Relaxed structures: R-3m BaTiF6(11-20) on R-3m GeSb2Te4(0001)

3 cells of BaTiF6(11-20) on 6 of GeSb2Te4(0001), with [0001] along [10-10]; the film is strained by +2.8% and +0.4% in the plane and −0.6% along its normal. The learned potential PET-MAD placed the film on the substrate, for up to three pairs of terminations. DFT then relaxed up to 6 Å on each side of the interface, with the rest of the substrate held and the rest of the film rigid, and the same atoms of each slab alone.

The interface (15 Ba, 90 F, 12 Ge, 24 Sb, 48 Te and 15 Ti atoms), relaxed in r2SCAN+rVV10:
204
Lattice="0 7.3783 0 -12.7795 0 0 0 0 57.6" pbc="T T F"
Te -12.777 2.46 6.521
Te -8.518 2.46 6.521
Te -4.258 2.46 6.521
Te -10.648 6.149 6.521
Te -6.388 6.149 6.521
Te -2.128 6.149 6.521
Sb -10.644 1.232 8.22
Sb -6.384 1.232 8.22
Sb -2.124 1.232 8.22
Sb -12.774 4.921 8.22
Sb -8.514 4.921 8.22
Sb -4.254 4.921 8.22
Te -12.778 0.002 10.231
Te -8.518 0.002 10.231
Te -4.258 0.002 10.231
Te -10.648 3.692 10.231
Te -6.388 3.692 10.231
Te -2.129 3.692 10.231
Ge -8.52 2.459 11.887
Ge -4.26 2.459 11.887
Ge 0 2.459 11.887
Ge -10.65 6.149 11.887
Ge -6.39 6.149 11.887
Ge -2.13 6.149 11.887
Te -10.65 1.23 13.576
Te -6.39 1.23 13.576
Te -2.13 1.23 13.576
Te -8.52 4.919 13.576
Te -4.26 4.919 13.576
Te 0 4.919 13.576
Sb -8.52 0 15.585
Sb -4.26 0 15.585
Sb 0 0 15.585
Sb -10.65 3.689 15.585
Sb -6.39 3.689 15.585
Sb -2.13 3.689 15.585
Te -8.52 2.459 17.285
Te -4.26 2.459 17.285
Te 0 2.459 17.285
Te -10.65 6.149 17.285
Te -6.39 6.149 17.285
Te -2.13 6.149 17.285
Te -10.65 1.23 20.24
Te -6.39 1.23 20.24
Te -2.13 1.23 20.24
Te -8.52 4.919 20.24
Te -4.26 4.919 20.24
Te 0 4.919 20.24
Sb -8.52 0 21.94
Sb -4.26 0 21.94
Sb 0 0 21.94
Sb -10.65 3.689 21.94
Sb -6.39 3.689 21.94
Sb -2.13 3.689 21.94
Te -8.52 2.459 23.949
Te -4.26 2.459 23.949
Te 0 2.459 23.949
Te -10.65 6.149 23.949
Te -6.39 6.149 23.949
Te -2.13 6.149 23.949
Ge -10.65 1.23 25.637
Ge -6.39 1.23 25.637
Ge -2.13 1.23 25.637
Ge -8.52 4.919 25.637
Ge -4.26 4.919 25.637
Ge 0 4.919 25.637
Te -8.505 0.015 27.317
Te -4.251 0.013 27.297
Te -0.007 0.006 27.332
Te -10.653 3.7 27.315
Te -6.399 3.682 27.317
Te -2.132 3.705 27.34
Sb -8.507 2.449 29.328
Sb -0.015 2.477 29.334
Sb -10.65 6.166 29.311
Sb -6.399 6.16 29.321
Sb -2.113 6.159 29.319
Sb -4.268 2.468 29.354
Te -10.664 1.24 31.045
Te -6.414 1.216 31.014
Te -2.136 1.278 31.048
Te -4.266 4.915 31.043
Te -12.761 4.965 30.978
Te -8.488 4.958 31.011
F -8.585 2.079 33.805
F -1.293 6.881 33.814
F -4.405 7.005 33.798
F -5.534 2.216 33.886
F -9.988 4.506 33.875
F -0.126 4.301 33.972
Ti -4.973 0.871 35.021
F -3.333 1.796 35.04
F -10.791 2.149 35.047
Ti -9.258 3.273 35.019
F -7.717 4.391 35.009
F -2.368 4.712 35.046
F -6.597 7.271 35.006
Ti -0.74 5.657 35.064
F -11.916 6.673 35.066
Ba -0.696 1.944 35.237
Ba -5.018 4.572 35.218
Ba -9.253 6.958 35.224
F -5.621 2.002 36.408
F -8.519 2.147 36.368
F -9.953 4.379 36.411
F -1.425 6.848 36.386
F -4.333 7.061 36.368
F -0.095 4.558 36.47
F -12.107 1.956 37.51
F -2.11 2.13 37.51
F -3.607 4.413 37.509
F -6.393 4.588 37.503
F -7.853 6.873 37.501
F -10.632 7.05 37.508
Ba -7.109 2.045 38.722
Ba -11.382 4.497 38.739
Ba -2.864 6.962 38.733
Ti -11.372 0.813 38.81
F -9.874 1.925 38.779
F -4.349 2.148 38.798
Ti -2.857 3.273 38.805
F -1.371 4.397 38.806
F -8.618 4.622 38.791
Ti -7.121 5.731 38.809
F -5.621 6.843 38.78
F -0.093 7.082 38.778
F -12.105 1.953 40.085
F -2.128 2.132 40.084
F -3.585 4.412 40.085
F -6.388 4.591 40.084
F -7.845 6.872 40.085
F -10.647 7.05 40.084
F -5.718 1.949 41.138
F -8.525 2.129 41.137
F -9.977 4.408 41.138
F -0.006 4.588 41.137
F -1.458 6.868 41.138
F -4.265 7.048 41.137
Ti -4.989 0.811 42.438
F -3.518 1.97 42.435
Ba -0.727 2.04 42.436
F -10.718 2.109 42.442
Ti -9.249 3.27 42.438
F -7.778 4.43 42.435
Ba -4.987 4.499 42.436
F -2.199 4.568 42.442
Ti -0.729 5.73 42.438
F -12.038 6.889 42.435
Ba -9.246 6.958 42.436
F -6.459 7.028 42.442
F -5.715 1.953 43.737
F -8.517 2.132 43.735
F -9.975 4.412 43.737
F -12.777 4.591 43.735
F -1.455 6.872 43.737
F -4.258 7.05 43.735
F -12.107 1.949 44.79
F -2.135 2.129 44.788
F -3.588 4.408 44.79
F -6.395 4.588 44.788
F -7.847 6.868 44.79
F -10.655 7.048 44.788
Ti -11.378 0.811 46.089
F -9.908 1.97 46.087
Ba -7.117 2.04 46.088
F -4.329 2.109 46.094
Ti -2.859 3.27 46.089
F -1.389 4.43 46.087
Ba -11.376 4.499 46.088
F -8.588 4.568 46.094
Ti -7.119 5.73 46.089
F -5.648 6.889 46.087
Ba -2.857 6.958 46.088
F -0.069 7.028 46.094
F -12.14 1.937 47.369
F -2.094 2.149 47.369
F -3.62 4.396 47.369
F -6.354 4.608 47.369
F -7.88 6.856 47.369
F -10.614 7.068 47.369
F -5.671 1.943 48.479
F -8.563 2.131 48.479
F -9.931 4.403 48.479
F -0.044 4.591 48.479
F -1.411 6.862 48.479
F -4.303 7.05 48.479
Ba -0.729 2.036 49.653
Ba -4.989 4.495 49.653
Ba -9.249 6.955 49.653
F -3.391 1.831 49.839
F -10.848 2.244 49.841
F -7.651 4.291 49.839
F -2.328 4.703 49.841
F -11.911 6.75 49.839
F -6.588 7.163 49.841
Ti -4.989 0.808 49.852
Ti -9.249 3.267 49.852
Ti -0.729 5.726 49.852
F -8.648 2.004 51.036
F -5.588 2.074 51.036
F -9.848 4.533 51.036
F -0.128 4.463 51.036
F -4.388 6.923 51.036
F -1.328 6.993 51.036

The strained slab of R-3m BaTiF6(11-20) alone (15 Ba, 90 F and 15 Ti atoms), relaxed in r2SCAN+rVV10:
120
Lattice="0 7.3783 0 -12.7795 0 0 0 0 30.72" pbc="T T F"
F -8.663 1.988 6.762
F -5.583 2.092 6.766
F -0.149 4.444 6.761
F -9.845 4.548 6.766
F -4.405 6.908 6.761
F -1.32 7.01 6.765
Ti -4.988 0.811 7.934
Ti -9.249 3.268 7.934
Ti -0.729 5.727 7.933
F -3.38 1.814 7.956
F -10.855 2.262 7.97
F -7.643 4.275 7.957
F -2.34 4.73 7.969
F -11.899 6.727 7.956
F -6.596 7.185 7.97
Ba -0.729 2.037 8.191
Ba -4.991 4.5 8.191
Ba -9.249 6.957 8.191
F -5.654 1.954 9.316
F -8.571 2.126 9.311
F -9.917 4.411 9.316
F -0.055 4.583 9.31
F -1.392 6.874 9.315
F -4.311 7.046 9.31
F -12.119 1.96 10.456
F -2.13 2.127 10.451
F -3.6 4.419 10.455
F -6.39 4.586 10.451
F -7.859 6.878 10.455
F -10.65 7.046 10.45
F -9.882 1.926 11.72
Ba -7.119 2.041 11.654
F -4.358 2.161 11.731
F -1.363 4.387 11.72
Ba -11.38 4.5 11.654
F -8.619 4.621 11.731
F -5.622 6.845 11.72
Ba -2.859 6.959 11.654
F -0.099 7.08 11.731
Ti -11.38 0.814 11.757
Ti -2.86 3.273 11.757
Ti -7.12 5.732 11.757
F -12.105 1.956 13.03
F -2.128 2.135 13.029
F -3.585 4.416 13.03
F -6.388 4.594 13.029
F -7.845 6.875 13.03
F -10.648 7.054 13.029
F -5.718 1.952 14.084
F -8.526 2.132 14.082
F -9.978 4.412 14.084
F -0.006 4.592 14.082
F -1.458 6.871 14.084
F -4.266 7.051 14.082
Ti -4.989 0.814 15.383
F -3.519 1.973 15.381
Ba -0.727 2.043 15.382
F -10.719 2.112 15.388
Ti -9.249 3.273 15.383
F -7.779 4.433 15.381
Ba -4.987 4.502 15.382
F -2.199 4.571 15.388
Ti -0.73 5.733 15.383
F -12.039 6.892 15.381
Ba -9.247 6.962 15.382
F -6.459 7.031 15.388
F -5.715 1.956 16.682
F -8.518 2.135 16.681
F -9.975 4.416 16.682
F -12.778 4.594 16.681
F -1.456 6.875 16.682
F -4.258 7.054 16.681
F -12.108 1.952 17.735
F -2.136 2.132 17.734
F -3.588 4.412 17.735
F -6.396 4.592 17.734
F -7.848 6.871 17.735
F -10.656 7.051 17.734
Ti -11.379 0.814 19.035
F -9.909 1.973 19.033
Ba -7.117 2.043 19.034
F -4.329 2.112 19.039
Ti -2.859 3.273 19.035
F -1.389 4.433 19.033
Ba -11.377 4.502 19.034
F -8.589 4.571 19.039
Ti -7.119 5.733 19.035
F -5.649 6.892 19.033
Ba -2.857 6.962 19.034
F -0.069 7.031 19.039
F -12.141 1.94 20.314
F -2.095 2.152 20.315
F -3.621 4.399 20.314
F -6.355 4.611 20.315
F -7.881 6.859 20.314
F -10.615 7.071 20.315
F -5.672 1.946 21.425
F -8.564 2.135 21.425
F -9.932 4.406 21.425
F -0.044 4.594 21.425
F -1.412 6.865 21.425
F -4.304 7.053 21.425
Ba -0.73 2.039 22.598
Ba -4.989 4.498 22.598
Ba -9.249 6.958 22.598
Ti -4.989 0.811 22.798
F -3.391 1.835 22.785
F -10.848 2.247 22.787
Ti -9.249 3.27 22.798
F -7.651 4.294 22.785
F -2.329 4.707 22.787
Ti -0.729 5.73 22.798
F -11.911 6.753 22.785
F -6.589 7.166 22.787
F -8.648 2.007 23.982
F -5.588 2.077 23.982
F -9.848 4.536 23.982
F -0.129 4.467 23.982
F -4.388 6.926 23.982
F -1.329 6.996 23.982
